La2Lu2Si2O (I4/mmm)

This crystal was derived from La2Y2Ge2O (I4/mmm; itself a constructed crystal) by replacing Y by Lu, then replacing Ge by Si.

How was it computed?
r2SCAN: meta-GGA DFT (our DFT code), gave the structure
HSE06: hybrid DFT (our DFT code), relaxed for itself
PBEsol: plane-wave DFT (our DFT code), relaxed for itself
SevenNet-l3i5: machine-learned potential, relaxed for itself

Computing times, on virtual CPUs of a shared AMD EPYC server
Method | k-points | One run
r2SCAN (our DFT code) | 8×8×8 | 66 s on 1 CPU
r2SCAN (VASP) | 8×8×8 | not given
PBEsol (our DFT code) | 8×8×8 | 50 s on 1 CPU
r2SCAN (our DFT code, second run) | 8×8×8 | 45 s on 1 CPU
HSE06 (our DFT code) | 8×8×8 | 56 s on 12 CPUs
HSE12s (our DFT code) | 8×8×8 | 72 s on 12 CPUs
SevenNet-l3i5 | n/a | under 1 s on 1 CPU
One run is the wall time to compute the 7-atom cell from scratch, at fixed geometry with those k-points, plus any analysis of its bands, orbitals and charges, which differs between methods.

HSE06 tends to make a metal's bands too wide and its moments too large, so a GGA is often nearer to measurement. The density of states is a broadened average over interpolated bands, and can be 20% or more from the value at the Fermi level itself. The k-mesh alone can make changes of about 3% in the density of states, so its trend here is hardly resolved.

What does the calculation predict?
Formation energy (eV/atom): r2SCAN gives −1.480, HSE06 gives −1.430, PBEsol gives −1.380, SevenNet-l3i5 gives −1.405
Volume per atom (Å³): r2SCAN gives 23.08, HSE06 gives 23.19, PBEsol gives 22.29, SevenNet-l3i5 gives 23.03
Bulk modulus (GPa): SevenNet-l3i5 gives 93
Density of states within 0.4 eV of E_F (states/eV per atom): r2SCAN gives 0.70, HSE06 gives 0.61, PBEsol gives 0.73

It has no band gap in r2SCAN, and the states at the Fermi level are mainly La d and Lu d. It has none in HSE06 or HSE12s either.

What is known of its stability?
At 0 K, SevenNet-l3i5 finds no imaginary vibration in a supercell of 28 atoms.

Where are the atoms?
data_La2Lu2Si2O
_symmetry_space_group_name_H-M 'I4/mmm'
_symmetry_Int_Tables_number 139
_cell_length_a 4.471
_cell_length_b 4.471
_cell_length_c 16.165
_cell_angle_alpha 90
_cell_angle_beta 90
_cell_angle_gamma 90
loop_
_atom_site_label
_atom_site_fract_x
_atom_site_fract_y
_atom_site_fract_z
O1 0 0 0
Si1 0 0 0.3755
Lu1 0 0.5 0
La1 0 0 0.1751